Relaxed structures: Pnma ZrPtGe(101) on I4/mcm Ba3SiO5(112)

2 cells of ZrPtGe(101) on 1 of Ba3SiO5(112), with [010] along [11-1]; the film is strained by +0.7% and −4.4% in the plane and +2.0% along its normal. The learned potential PET-MAD placed the film on the substrate, for up to three pairs of terminations. DFT then relaxed up to 6 Å on each side of the interface, with the rest of the substrate held and the rest of the film rigid, and the same atoms of each slab alone.

The interface (30 Ba, 24 Ge, 50 O, 24 Pt, 10 Si and 24 Zr atoms), relaxed in r2SCAN+rVV10:
162
Lattice="7.6082 0 0 0 10.2555 0 0 0 48" pbc="T T F"
Ba 6.885 0.659 6.683
Ba 4.019 5.112 6.84
O 4.858 2.615 6.879
Ba 0.96 7.552 7.822
O 6.074 8.958 7.787
O 6.083 6.344 7.936
O 3.689 7.572 7.955
O 1.148 0.052 8.142
O 1.861 5.057 8.097
Si 5.267 7.684 8.388
Si 5.233 2.584 8.458
O 6.857 2.461 8.642
Ba 1.876 2.54 8.725
O 4.534 1.314 9.217
O 4.634 3.926 9.185
O 5.251 7.791 10.032
Ba 3.133 9.604 10.078
Ba 6.911 5.059 10.223
Ba 3.138 5.839 10.295
Ba 6.909 10.253 10.301
O 0.89 7.673 10.464
O 1.75 1.252 11.42
O 1.756 3.869 11.417
Ba 4.349 2.553 11.645
O 7.036 2.576 11.83
O 4.848 0 12.112
Si 1.044 2.564 12.112
O 4.848 5.128 12.112
Si 1.044 7.692 12.112
O 2.656 7.692 12.419
Ba 5.32 7.692 12.629
O 0.318 6.378 12.775
O 0.318 9.005 12.775
O 1.203 2.564 13.745
Ba 2.772 0 14.006
Ba 6.576 0.7 14.006
Ba 6.576 4.428 14.006
Ba 2.772 5.128 14.006
O 4.342 2.564 14.267
O 5.227 6.378 15.237
O 5.227 9.005 15.237
Ba 0.225 7.692 15.383
O 2.888 7.692 15.593
O 0.696 0 15.9
Si 4.5 2.564 15.9
O 0.696 5.128 15.9
Si 4.5 7.692 15.9
O 6.112 2.564 16.207
Ba 1.168 2.564 16.417
O 3.773 1.25 16.563
O 3.773 3.877 16.563
O 4.659 7.692 17.534
Ba 6.228 0 17.794
Ba 6.228 5.128 17.794
Ba 2.424 5.827 17.794
Ba 2.424 9.556 17.794
O 0.19 7.692 18.055
O 1.075 1.25 19.025
O 1.075 3.877 19.025
Ba 3.681 2.564 19.171
O 6.344 2.564 19.381
O 4.197 0.052 19.711
Si 0.348 2.573 19.692
O 4.139 5.074 19.703
Si 0.306 7.667 19.692
O 1.92 7.675 20.01
O 7.168 6.349 20.297
Ba 4.647 7.68 20.255
O 7.18 8.98 20.345
O 0.558 2.569 21.315
Ba 1.973 10.18 21.326
Ba 5.867 4.442 21.522
Ba 5.867 0.599 21.757
Ba 2.003 5.294 21.778
O 4.689 6.404 22.775
O 4.661 8.941 22.957
O 3.667 1.332 23.061
O 2.331 7.671 23.166
O 0.379 0.03 23.256
O 3.73 3.918 23.376
O 7.5 5.093 23.367
Si 3.918 7.61 23.511
Ba 7.271 7.836 23.452
Ba 0.401 2.597 23.994
Si 3.858 2.515 24.142
Ba 2.505 9.889 24.765
O 5.314 2.463 24.981
Ba 5.473 5.146 25
O 2.628 2.336 25.247
O 4.112 7.549 25.19
Ge 0.152 0.151 26.842
Zr 5.835 2.186 27.135
Zr 2.216 2.303 27.3
Zr 4.02 7.545 27.311
Ge 4.045 0.188 27.483
Zr 0.247 7.641 27.72
Ge 0.192 4.079 27.795
Pt 2.123 5.621 28.028
Pt 5.956 5.699 28.078
Ge 4.068 4.048 28.216
Pt 1.945 9.859 28.567
Pt 6.102 9.873 28.623
Pt 0.205 1.82 29.342
Pt 4.042 1.751 29.551
Ge 2.196 7.593 29.655
Ge 5.891 7.631 29.685
Pt 4.048 6.022 30.174
Pt 0.239 6.086 30.19
Zr 2.089 3.813 30.421
Zr 6.002 3.792 30.414
Zr 4.026 9.216 30.822
Ge 2.081 1.035 30.885
Ge 5.981 1.024 30.92
Zr 0.248 9.165 30.855
Ge 0.237 4.695 32.267
Ge 4.041 4.695 32.267
Zr 2.139 6.803 32.354
Zr 5.943 6.803 32.354
Zr 0.235 1.931 32.671
Zr 4.039 1.931 32.671
Pt 2.138 9.952 33.078
Pt 5.942 9.952 33.078
Ge 0.235 8.4 33.536
Ge 4.039 8.4 33.536
Pt 2.138 4.046 33.767
Pt 5.942 4.046 33.767
Pt 0.236 6.074 34.553
Pt 4.04 6.074 34.553
Ge 2.138 1.718 34.783
Ge 5.942 1.718 34.783
Pt 0.235 0.161 35.243
Pt 4.04 0.161 35.243
Zr 2.138 8.186 35.651
Zr 5.942 8.186 35.651
Zr 0.235 3.316 35.963
Zr 4.039 3.316 35.963
Ge 2.137 5.422 36.053
Ge 5.941 5.422 36.053
Ge 0.237 9.081 37.405
Ge 4.041 9.081 37.405
Zr 2.139 0.917 37.495
Zr 5.943 0.917 37.495
Zr 0.231 6.316 37.906
Zr 4.035 6.316 37.906
Pt 2.139 4.099 38.151
Pt 5.944 4.099 38.151
Ge 0.235 2.491 38.621
Ge 4.039 2.491 38.621
Pt 2.14 8.405 38.896
Pt 5.945 8.405 38.896
Pt 0.239 0.185 39.686
Pt 4.043 0.185 39.686
Pt 0.235 4.426 40.248
Pt 4.039 4.426 40.248
Ge 2.137 6.014 40.312
Ge 5.941 6.014 40.312
Zr 2.137 2.433 40.664
Zr 5.941 2.433 40.664
Zr 0.234 7.883 40.931
Zr 4.038 7.883 40.931
Ge 2.141 9.964 41.329
Ge 5.945 9.964 41.329

The slab of I4/mcm Ba3SiO5(112) alone (30 Ba, 50 O and 10 Si atoms), relaxed in r2SCAN+rVV10:
90
Lattice="7.6082 0 0 0 10.2555 0 0 0 32" pbc="T T F"
Ba 6.885 0.659 6.785
Ba 4.019 5.112 6.942
O 4.858 2.615 6.981
Ba 0.96 7.552 7.924
O 6.074 8.958 7.89
O 6.083 6.344 8.038
O 3.689 7.572 8.058
O 1.148 0.052 8.244
O 1.861 5.057 8.199
Si 5.267 7.684 8.49
Si 5.233 2.584 8.56
O 6.857 2.461 8.744
Ba 1.876 2.54 8.827
O 4.534 1.314 9.319
O 4.634 3.926 9.287
O 5.251 7.791 10.134
Ba 3.133 9.604 10.18
Ba 6.911 5.059 10.326
Ba 3.138 5.839 10.397
Ba 6.909 10.253 10.403
O 0.89 7.673 10.566
O 1.75 1.252 11.523
O 1.756 3.869 11.519
Ba 4.349 2.553 11.747
O 7.036 2.576 11.932
O 4.848 0 12.214
Si 1.044 2.564 12.214
O 4.848 5.128 12.214
Si 1.044 7.692 12.214
O 2.656 7.692 12.522
Ba 5.32 7.692 12.731
O 0.318 6.378 12.877
O 0.318 9.005 12.877
O 1.203 2.564 13.848
Ba 2.772 0 14.108
Ba 6.576 0.7 14.108
Ba 6.576 4.428 14.108
Ba 2.772 5.128 14.108
O 4.342 2.564 14.369
O 5.227 6.378 15.339
O 5.227 9.005 15.339
Ba 0.225 7.692 15.486
O 2.888 7.692 15.695
O 0.696 0 16.002
Si 4.5 2.564 16.002
O 0.696 5.128 16.002
Si 4.5 7.692 16.002
O 6.112 2.564 16.31
Ba 1.168 2.564 16.519
O 3.773 1.25 16.665
O 3.773 3.877 16.665
O 4.659 7.692 17.636
Ba 6.228 0 17.896
Ba 6.228 5.128 17.896
Ba 2.424 5.827 17.896
Ba 2.424 9.556 17.896
O 0.19 7.692 18.157
O 1.075 1.25 19.127
O 1.075 3.877 19.127
Ba 3.681 2.564 19.274
O 6.344 2.564 19.483
O 4.212 0.016 19.754
Si 0.345 2.564 19.792
O 4.143 5.117 19.778
Si 0.376 7.701 19.797
O 1.992 7.698 20.063
Ba 4.677 7.71 20.244
O 7.278 6.394 20.498
O 7.274 9.008 20.49
O 0.5 2.584 21.439
Ba 2.095 0.013 21.601
Ba 5.864 4.413 21.604
Ba 2.098 5.193 21.672
Ba 5.873 0.664 21.818
O 3.738 2.462 21.87
O 4.376 6.338 22.711
O 4.454 8.95 22.661
Ba 7.121 7.715 23.135
O 2.145 7.791 23.252
Si 3.77 7.683 23.429
Si 3.728 2.569 23.512
O 0.253 10.188 23.746
O 7.134 5.201 23.823
O 5.306 2.694 23.942
O 2.912 3.915 23.962
O 2.92 1.299 24.123
Ba 0.442 2.698 24.074
Ba 4.957 5.156 25.042
O 4.143 7.66 25.013
Ba 2.104 9.56 25.209

The strained slab of Pnma ZrPtGe(101) alone (24 Ge, 24 Pt and 24 Zr atoms), relaxed in r2SCAN+rVV10:
72
Lattice="7.6082 0 0 0 10.2555 0 0 0 28" pbc="T T F"
Ge 0.226 0.211 6.828
Ge 4.03 0.211 6.828
Zr 2.128 2.293 7.228
Zr 5.932 2.293 7.228
Zr 0.226 7.692 7.518
Zr 4.03 7.692 7.518
Ge 0.226 4.153 7.801
Ge 4.03 4.153 7.801
Pt 2.128 5.68 7.938
Pt 5.932 5.68 7.938
Pt 2.128 9.915 8.431
Pt 5.932 9.915 8.431
Pt 0.226 1.711 9.256
Pt 4.03 1.711 9.256
Ge 2.128 7.654 9.532
Ge 5.932 7.654 9.532
Pt 0.227 6.075 10.019
Pt 4.031 6.075 10.019
Zr 2.128 3.818 10.265
Zr 5.933 3.818 10.265
Zr 0.226 9.225 10.675
Zr 4.03 9.225 10.675
Ge 2.128 1.065 10.755
Ge 5.932 1.065 10.755
Ge 0.227 4.717 12.108
Ge 4.031 4.717 12.108
Zr 2.129 6.826 12.195
Zr 5.933 6.826 12.195
Zr 0.225 1.954 12.512
Zr 4.029 1.954 12.512
Pt 2.128 9.974 12.918
Pt 5.932 9.974 12.918
Ge 0.225 8.422 13.377
Ge 4.029 8.422 13.377
Pt 2.128 4.069 13.607
Pt 5.932 4.069 13.607
Pt 0.226 6.097 14.393
Pt 4.03 6.097 14.393
Ge 2.128 1.74 14.624
Ge 5.932 1.74 14.624
Pt 0.226 0.183 15.083
Pt 4.03 0.183 15.083
Zr 2.128 8.208 15.492
Zr 5.932 8.208 15.492
Zr 0.225 3.339 15.804
Zr 4.029 3.339 15.804
Ge 2.127 5.445 15.893
Ge 5.931 5.445 15.893
Ge 0.227 9.104 17.246
Ge 4.032 9.104 17.246
Zr 2.129 0.939 17.335
Zr 5.933 0.939 17.335
Zr 0.221 6.339 17.746
Zr 4.026 6.339 17.746
Pt 2.13 4.122 17.991
Pt 5.934 4.122 17.991
Ge 0.225 2.514 18.462
Ge 4.029 2.514 18.462
Pt 2.131 8.428 18.737
Pt 5.935 8.428 18.737
Pt 0.229 0.208 19.526
Pt 4.033 0.208 19.526
Pt 0.225 4.448 20.089
Pt 4.029 4.448 20.089
Ge 2.127 6.036 20.152
Ge 5.931 6.036 20.152
Zr 2.127 2.455 20.504
Zr 5.931 2.455 20.504
Zr 0.224 7.906 20.772
Zr 4.028 7.906 20.772
Ge 2.131 9.986 21.17
Ge 5.935 9.986 21.17

The interface (30 Ba, 24 Ge, 50 O, 24 Pt, 10 Si and 24 Zr atoms), relaxed in r2SCAN+rVV10:
162
Lattice="7.6082 0 0 0 10.2555 0 0 0 50.4" pbc="T T F"
Ba 6.885 0.659 7.558
Ba 4.019 5.112 7.715
O 4.858 2.615 7.754
Ba 0.96 7.552 8.697
O 6.074 8.958 8.663
O 6.083 6.344 8.812
O 3.689 7.572 8.831
O 1.148 0.052 9.017
O 1.861 5.057 8.973
Si 5.233 2.584 9.333
Si 5.267 7.684 9.264
O 6.857 2.461 9.517
Ba 1.876 2.54 9.6
O 4.534 1.314 10.092
O 4.634 3.926 10.061
O 5.251 7.791 10.907
Ba 3.133 9.604 10.953
Ba 6.911 5.059 11.099
Ba 3.138 5.839 11.17
Ba 6.909 10.253 11.176
O 0.89 7.673 11.339
O 1.75 1.252 12.296
O 1.756 3.869 12.292
Ba 4.349 2.553 12.52
O 7.036 2.576 12.706
O 4.848 0 12.987
Si 1.044 2.564 12.987
O 4.848 5.128 12.987
Si 1.044 7.692 12.987
O 2.656 7.692 13.295
Ba 5.32 7.692 13.504
O 0.318 6.378 13.65
O 0.318 9.005 13.65
O 1.203 2.564 14.621
Ba 2.772 0 14.881
Ba 6.576 0.7 14.881
Ba 6.576 4.428 14.881
Ba 2.772 5.128 14.881
O 4.342 2.564 15.142
O 5.227 6.378 16.112
O 5.227 9.005 16.112
Ba 0.225 7.692 16.259
O 2.888 7.692 16.468
O 0.696 0 16.776
Si 4.5 2.564 16.776
O 0.696 5.128 16.776
Si 4.5 7.692 16.776
O 6.112 2.564 17.083
Ba 1.168 2.564 17.292
O 3.773 1.25 17.439
O 3.773 3.877 17.439
O 4.659 7.692 18.409
Ba 6.228 0 18.67
Ba 6.228 5.128 18.67
Ba 2.424 5.827 18.67
Ba 2.424 9.556 18.67
O 0.19 7.692 18.93
O 1.075 1.25 19.901
O 1.075 3.877 19.901
Ba 3.681 2.564 20.047
O 6.344 2.564 20.256
O 4.149 5.206 20.549
Si 0.339 2.566 20.566
Si 0.313 7.709 20.571
O 4.141 10.238 20.603
O 1.917 7.74 20.925
Ba 4.596 7.7 21.131
O 7.15 9.011 21.197
O 7.218 6.407 21.273
Ba 1.917 0.071 22.194
O 0.513 2.561 22.202
Ba 5.93 4.372 22.355
O 3.714 2.853 22.527
Ba 2.128 5.113 22.564
Ba 5.757 0.546 22.754
O 4.586 6.181 23.898
Ba 7.185 7.526 23.917
O 4.515 8.768 23.968
Si 3.742 2.603 24.145
O 0.207 10.074 24.174
O 2.236 7.412 24.344
O 2.978 1.206 24.381
O 5.338 2.596 24.537
O 7.322 5.021 24.511
Si 3.833 7.438 24.573
Ba 0.522 2.657 24.918
O 2.958 3.806 24.898
Ba 2.042 9.669 25.664
Ba 5.218 4.724 25.972
O 4.1 7.414 26.323
Ge 4.264 1.036 27.922
Ge 0.376 1.071 28.077
Zr 4.211 7.759 28.292
Pt 6.133 9.749 28.636
Pt 2.32 9.83 28.762
Zr 0.381 7.588 28.989
Zr 2.339 2.684 29.147
Ge 0.396 4.731 29.144
Zr 6.074 2.663 29.248
Ge 4.196 4.785 29.2
Ge 2.368 8.266 30.626
Ge 6.041 8.308 30.625
Zr 4.222 0.277 30.718
Zr 0.393 0.208 30.773
Zr 2.287 5.592 31.021
Zr 6.118 5.62 31.015
Pt 0.394 3.45 31.433
Pt 4.205 3.452 31.447
Ge 2.299 1.891 31.863
Ge 6.11 1.884 31.907
Pt 0.403 7.78 32.136
Pt 4.205 7.788 32.163
Pt 2.305 9.836 32.92
Pt 6.108 9.824 32.918
Ge 0.402 5.475 33.156
Ge 4.205 5.473 33.153
Pt 2.301 3.925 33.603
Pt 6.11 3.933 33.605
Zr 0.402 1.683 34.017
Zr 4.206 1.683 34.017
Zr 2.303 7.068 34.33
Zr 6.107 7.068 34.33
Ge 0.401 9.175 34.419
Ge 4.205 9.175 34.419
Ge 2.305 2.603 35.774
Ge 6.109 2.603 35.774
Zr 0.403 4.711 35.861
Zr 4.207 4.711 35.861
Zr 2.303 10.095 36.178
Zr 6.107 10.095 36.178
Pt 0.402 7.86 36.585
Pt 4.206 7.86 36.585
Ge 2.303 6.308 37.043
Ge 6.107 6.308 37.043
Pt 0.402 1.954 37.273
Pt 4.206 1.954 37.273
Pt 2.304 3.984 38.032
Pt 6.108 3.984 38.032
Ge 0.402 9.873 38.285
Ge 4.206 9.873 38.285
Pt 2.306 8.349 38.813
Pt 6.11 8.349 38.813
Zr 0.398 6.075 39.119
Zr 4.202 6.075 39.119
Zr 2.302 1.231 39.436
Zr 6.106 1.231 39.436
Ge 0.4 3.356 39.525
Ge 4.204 3.356 39.525
Ge 2.302 6.942 40.887
Ge 6.106 6.942 40.887
Zr 0.4 9.194 41.073
Zr 4.205 9.194 41.073
Zr 2.302 4.19 41.371
Zr 6.106 4.19 41.371
Pt 0.407 1.949 41.556
Pt 4.211 1.949 41.556
Pt 0.4 6.179 42.184
Pt 4.204 6.179 42.184
Ge 2.307 0.666 42.421
Ge 6.111 0.666 42.421
Pt 2.301 8.483 42.835
Pt 6.105 8.483 42.835

The strained slab of Pnma ZrPtGe(101) alone (24 Ge, 24 Pt and 24 Zr atoms), relaxed in r2SCAN+rVV10:
72
Lattice="7.6082 0 0 0 10.2555 0 0 0 28" pbc="T T F"
Ge 0.369 1.086 6.503
Ge 4.173 1.086 6.503
Pt 2.271 9.868 7.251
Pt 6.075 9.868 7.251
Zr 0.369 7.718 7.503
Zr 4.173 7.718 7.503
Zr 2.272 2.755 7.697
Zr 6.076 2.755 7.697
Ge 0.37 4.868 7.718
Ge 4.174 4.868 7.718
Zr 0.369 0.365 9.288
Zr 4.173 0.365 9.288
Ge 2.271 8.447 9.268
Ge 6.075 8.447 9.268
Zr 2.271 5.702 9.599
Zr 6.075 5.702 9.599
Pt 0.369 3.547 9.978
Pt 4.173 3.547 9.978
Ge 2.271 1.993 10.429
Ge 6.075 1.993 10.429
Pt 0.369 7.854 10.736
Pt 4.173 7.854 10.736
Pt 2.271 9.938 11.485
Pt 6.075 9.938 11.485
Ge 0.369 5.545 11.724
Ge 4.173 5.545 11.724
Pt 2.271 4.008 12.163
Pt 6.076 4.008 12.163
Zr 0.37 1.765 12.583
Zr 4.174 1.765 12.583
Zr 2.271 7.15 12.895
Zr 6.075 7.15 12.895
Ge 0.369 9.257 12.985
Ge 4.173 9.257 12.985
Ge 2.273 2.685 14.339
Ge 6.077 2.685 14.339
Zr 0.371 4.793 14.426
Zr 4.175 4.793 14.426
Zr 2.271 10.177 14.743
Zr 6.075 10.177 14.743
Pt 0.37 7.942 15.15
Pt 4.174 7.942 15.15
Ge 2.271 6.39 15.608
Ge 6.075 6.39 15.608
Pt 0.37 2.036 15.839
Pt 4.174 2.036 15.839
Pt 2.271 4.066 16.597
Pt 6.075 4.066 16.597
Ge 0.37 9.955 16.851
Ge 4.174 9.955 16.851
Pt 2.273 8.431 17.379
Pt 6.077 8.431 17.379
Zr 0.365 6.157 17.684
Zr 4.17 6.157 17.684
Zr 2.27 1.313 18.002
Zr 6.074 1.313 18.002
Ge 0.367 3.437 18.09
Ge 4.172 3.437 18.09
Ge 2.269 7.024 19.452
Ge 6.074 7.024 19.452
Zr 0.368 9.276 19.638
Zr 4.172 9.276 19.638
Zr 2.27 4.272 19.936
Zr 6.074 4.272 19.936
Pt 0.375 2.031 20.122
Pt 4.179 2.031 20.122
Pt 0.367 6.261 20.75
Pt 4.172 6.261 20.75
Ge 2.274 0.748 20.986
Ge 6.079 0.748 20.986
Pt 2.269 8.565 21.4
Pt 6.073 8.565 21.4

The interface (30 Ba, 24 Ge, 50 O, 24 Pt, 10 Si and 24 Zr atoms), relaxed in r2SCAN+rVV10:
162
Lattice="7.6082 0 0 0 10.2555 0 0 0 48" pbc="T T F"
Ba 6.885 0.659 6.532
O 4.858 2.615 6.729
Ba 4.019 5.112 6.69
O 6.074 8.958 7.637
Ba 0.96 7.552 7.672
O 6.083 6.344 7.786
O 3.689 7.572 7.805
O 1.861 5.057 7.947
O 1.148 0.052 7.991
Si 5.267 7.684 8.238
Si 5.233 2.584 8.307
O 6.857 2.461 8.492
Ba 1.876 2.54 8.574
O 4.634 3.926 9.035
O 4.534 1.314 9.066
O 5.251 7.791 9.882
Ba 3.133 9.604 9.927
Ba 6.911 5.059 10.073
Ba 3.138 5.839 10.144
Ba 6.909 10.253 10.15
O 0.89 7.673 10.313
O 1.75 1.252 11.27
O 1.756 3.869 11.267
Ba 4.349 2.553 11.495
O 7.036 2.576 11.68
O 4.848 0 11.962
Si 1.044 2.564 11.962
O 4.848 5.128 11.962
Si 1.044 7.692 11.962
O 2.656 7.692 12.269
Ba 5.32 7.692 12.479
O 0.318 6.378 12.625
O 0.318 9.005 12.625
O 1.203 2.564 13.595
Ba 2.772 0 13.856
Ba 6.576 0.7 13.856
Ba 6.576 4.428 13.856
Ba 2.772 5.128 13.856
O 4.342 2.564 14.116
O 5.227 6.378 15.087
O 5.227 9.005 15.087
Ba 0.225 7.692 15.233
O 2.888 7.692 15.442
O 0.696 0 15.75
Si 4.5 2.564 15.75
O 0.696 5.128 15.75
Si 4.5 7.692 15.75
O 6.112 2.564 16.057
Ba 1.168 2.564 16.267
O 3.773 1.25 16.413
O 3.773 3.877 16.413
O 4.659 7.692 17.383
Ba 6.228 0 17.644
Ba 6.228 5.128 17.644
Ba 2.424 5.827 17.644
Ba 2.424 9.556 17.644
O 0.19 7.692 17.905
O 1.075 1.25 18.875
O 1.075 3.877 18.875
Ba 3.681 2.564 19.021
O 6.344 2.564 19.231
O 4.185 -0.001 19.514
Si 0.345 2.563 19.545
O 4.141 5.153 19.505
Si 0.351 7.705 19.552
O 1.962 7.708 19.858
Ba 4.651 7.716 20.038
O 7.247 6.398 20.241
O 7.232 9.011 20.223
O 0.499 2.576 21.186
Ba 2.038 0.048 21.32
Ba 5.874 4.397 21.315
O 3.703 2.587 21.526
Ba 2.069 5.149 21.461
Ba 5.866 0.658 21.614
O 4.408 6.329 22.577
O 4.467 8.929 22.552
Ba 7.147 7.661 22.955
Si 3.701 2.575 23.165
O 2.176 7.713 23.215
Si 3.789 7.657 23.282
O 7.213 5.109 23.434
O 0.189 10.185 23.356
O 2.894 1.263 23.646
O 5.289 2.648 23.572
O 2.913 3.894 23.712
Ba 0.447 2.714 23.936
Ba 5.043 4.961 24.771
O 4.311 7.627 24.893
Ba 1.964 9.703 24.931
Pt 4.388 7.914 26.898
Ge 2.427 2.537 27.173
Ge 6.277 2.518 27.202
Pt 0.542 8.063 27.476
Pt 0.546 3.964 27.929
Pt 4.349 3.939 27.965
Zr 2.52 6.294 28.091
Zr 6.223 6.304 28.162
Zr 0.539 0.903 28.411
Zr 4.335 0.97 28.371
Ge 2.567 9.15 28.416
Ge 6.131 9.171 28.365
Ge 0.562 5.445 29.901
Ge 4.35 5.416 29.95
Zr 2.431 3.275 29.977
Zr 6.272 3.285 29.992
Zr 4.356 8.144 30.251
Zr 0.546 8.177 30.276
Pt 2.445 0.099 30.706
Pt 6.257 0.09 30.692
Ge 0.545 1.646 31.125
Ge 4.354 1.657 31.112
Pt 2.443 6.041 31.402
Pt 6.268 6.04 31.401
Pt 0.552 3.961 32.178
Pt 4.353 3.958 32.183
Ge 2.457 8.345 32.405
Ge 6.251 8.345 32.407
Pt 0.55 9.899 32.859
Pt 4.354 9.899 32.859
Zr 2.453 1.874 33.267
Zr 6.257 1.874 33.267
Zr 0.55 6.744 33.579
Zr 4.354 6.744 33.579
Ge 2.452 4.637 33.669
Ge 6.256 4.637 33.669
Ge 0.552 0.954 35.023
Ge 4.356 0.954 35.023
Zr 2.454 9.101 35.11
Zr 6.258 9.101 35.11
Zr 0.55 3.717 35.427
Zr 4.354 3.717 35.427
Pt 2.453 5.952 35.834
Pt 6.257 5.952 35.834
Ge 0.55 7.504 36.292
Ge 4.354 7.504 36.292
Pt 2.454 1.642 36.495
Pt 6.259 1.642 36.495
Pt 0.552 9.789 37.28
Pt 4.356 9.789 37.28
Ge 2.453 3.992 37.538
Ge 6.257 3.992 37.538
Pt 0.552 5.557 38.059
Pt 4.356 5.557 38.059
Zr 2.45 7.696 38.454
Zr 6.255 7.696 38.454
Zr 0.549 2.376 38.635
Zr 4.354 2.376 38.635
Ge 2.453 0.24 38.69
Ge 6.257 0.24 38.69
Zr 2.451 4.579 40.318
Zr 6.255 4.579 40.318
Ge 0.55 6.56 40.455
Ge 4.354 6.56 40.455
Zr 0.551 9.736 40.586
Zr 4.356 9.736 40.586
Pt 2.452 1.567 40.786
Pt 6.256 1.567 40.786
Pt 2.451 7.864 41.195
Pt 6.255 7.864 41.195
Ge 0.55 2.947 41.469
Ge 4.354 2.947 41.469

The strained slab of Pnma ZrPtGe(101) alone (24 Ge, 24 Pt and 24 Zr atoms), relaxed in r2SCAN+rVV10:
72
Lattice="7.6082 0 0 0 10.2555 0 0 0 28" pbc="T T F"
Ge 2.487 2.619 6.766
Ge 6.291 2.608 6.761
Pt 0.594 8.003 7.131
Pt 4.38 8.003 7.131
Pt 0.578 3.945 7.633
Pt 4.396 3.945 7.633
Zr 2.487 6.215 7.728
Zr 6.291 6.235 7.741
Zr 0.585 1.017 8.019
Zr 4.389 1.017 8.019
Ge 2.487 9.331 8.002
Ge 6.291 9.32 8
Zr 2.487 3.3 9.647
Ge 0.584 5.45 9.601
Ge 4.39 5.45 9.601
Zr 6.291 3.3 9.65
Zr 0.581 8.182 9.889
Zr 4.393 8.182 9.889
Pt 2.487 0.1 10.351
Pt 6.291 0.104 10.35
Ge 0.586 1.666 10.771
Ge 4.388 1.666 10.771
Pt 2.487 6.079 11.065
Pt 6.291 6.078 11.07
Pt 0.585 3.977 11.84
Pt 4.389 3.977 11.84
Ge 2.487 8.367 12.06
Ge 6.291 8.368 12.062
Pt 0.585 9.917 12.513
Pt 4.389 9.917 12.513
Zr 2.487 1.892 12.921
Zr 6.292 1.892 12.921
Zr 0.584 6.762 13.233
Zr 4.388 6.762 13.233
Ge 2.487 4.655 13.323
Ge 6.291 4.655 13.323
Ge 0.586 0.972 14.677
Ge 4.39 0.972 14.677
Zr 2.489 9.119 14.764
Zr 6.293 9.119 14.764
Zr 0.584 3.735 15.081
Zr 4.388 3.735 15.081
Pt 2.488 5.971 15.488
Pt 6.292 5.971 15.488
Ge 0.584 7.522 15.946
Ge 4.389 7.522 15.946
Pt 2.489 1.66 16.149
Pt 6.293 1.66 16.149
Pt 0.587 9.807 16.934
Pt 4.391 9.807 16.934
Ge 2.488 4.01 17.192
Ge 6.292 4.01 17.192
Pt 0.587 5.575 17.713
Pt 4.391 5.575 17.713
Zr 2.485 7.714 18.108
Zr 6.289 7.714 18.108
Ge 2.487 0.259 18.344
Ge 6.292 0.259 18.344
Zr 0.584 2.394 18.289
Zr 4.388 2.394 18.289
Zr 2.486 4.598 19.971
Zr 6.29 4.598 19.971
Ge 0.584 6.578 20.108
Ge 4.388 6.578 20.108
Zr 0.586 9.754 20.239
Zr 4.39 9.754 20.239
Pt 2.486 1.586 20.44
Pt 6.29 1.586 20.44
Pt 2.485 7.882 20.849
Pt 6.289 7.882 20.849
Ge 0.584 2.965 21.122
Ge 4.389 2.965 21.122
